Relaxed point defects in TiPd6Cu (P4/mmm)

Each is one defect in a periodic cell, named by the atoms that it adds and removes. Nearby atoms may have rearranged, and its site needn't be the most stable one. Unless it was free, the lattice is the bulk crystal's, which may come from another functional.

One Pd vacancy (Cu8Pd47Ti8), relaxed in r2SCAN:
63
Lattice="-5.4949 -5.4949 7.6733 -5.4949 5.4949 7.6733 -21.9795 0 15.3466" pbc="T T T"
Pd -2.747 0 3.837
Ti -5.495 -0.01 3.859
Pd -6.847 -1.398 5.844
Pd -6.867 1.362 5.754
Pd -4.123 1.362 5.754
Ti -5.495 -5.46 7.673
Pd -8.267 0.016 7.673
Ti -5.495 -0.035 7.673
Pd -5.495 2.747 7.673
Pd -6.847 -4.097 9.503
Pd -6.847 -1.398 9.503
Pd -9.618 -4.127 9.597
Pd -12.361 -1.367 9.597
Pd -9.618 -1.367 9.597
Pd -12.354 1.377 9.609
Pd -9.626 1.377 9.609
Pd -9.626 4.118 9.609
Pd -10.99 -2.747 11.515
Cu -8.231 -2.747 11.493
Pd -13.737 0 11.51
Ti -10.99 0.01 11.532
Pd -8.242 0 11.51
Cu -13.726 2.747 11.527
Pd -10.99 2.747 11.558
Pd -15.121 -1.377 13.411
Pd -12.362 -1.362 13.427
Pd -9.618 -1.362 13.427
Pd -17.856 1.367 13.423
Pd -15.113 1.367 13.423
Pd -12.342 1.398 13.517
Ti -16.485 -5.491 15.347
Cu -19.229 -2.747 15.347
Pd -16.485 -2.747 15.347
Cu -13.74 -2.747 15.347
Pd -19.207 -0.016 15.347
Ti -16.485 -0.004 15.347
Pd -13.762 -0.016 15.347
Cu -19.194 2.747 15.347
Pd -16.485 2.747 15.347
Cu -13.775 2.747 15.347
Pd -20.627 1.398 17.176
Pd -23.352 -1.362 17.266
Pd -20.607 -1.362 17.266
Pd -17.849 -1.377 17.282
Pd -17.856 1.367 17.27
Pd -21.979 2.747 19.136
Cu -24.738 -2.747 19.201
Pd -21.979 -2.747 19.178
Ti -21.979 0.01 19.161
Pd -19.232 0 19.183
Cu -19.243 2.747 19.166
Pd -23.351 -1.367 21.096
Pd -20.608 -1.367 21.096
Pd -23.344 1.377 21.084
Pd -20.615 1.377 21.084
Pd -23.344 4.118 21.084
Pd -26.122 -4.097 21.191
Pd -26.122 -1.398 21.191
Pd -24.702 0.016 23.02
Pd -26.122 -1.398 24.849
Pd -28.846 1.362 24.94
Pd -26.102 1.362 24.94
Ti -27.474 -0.01 26.834
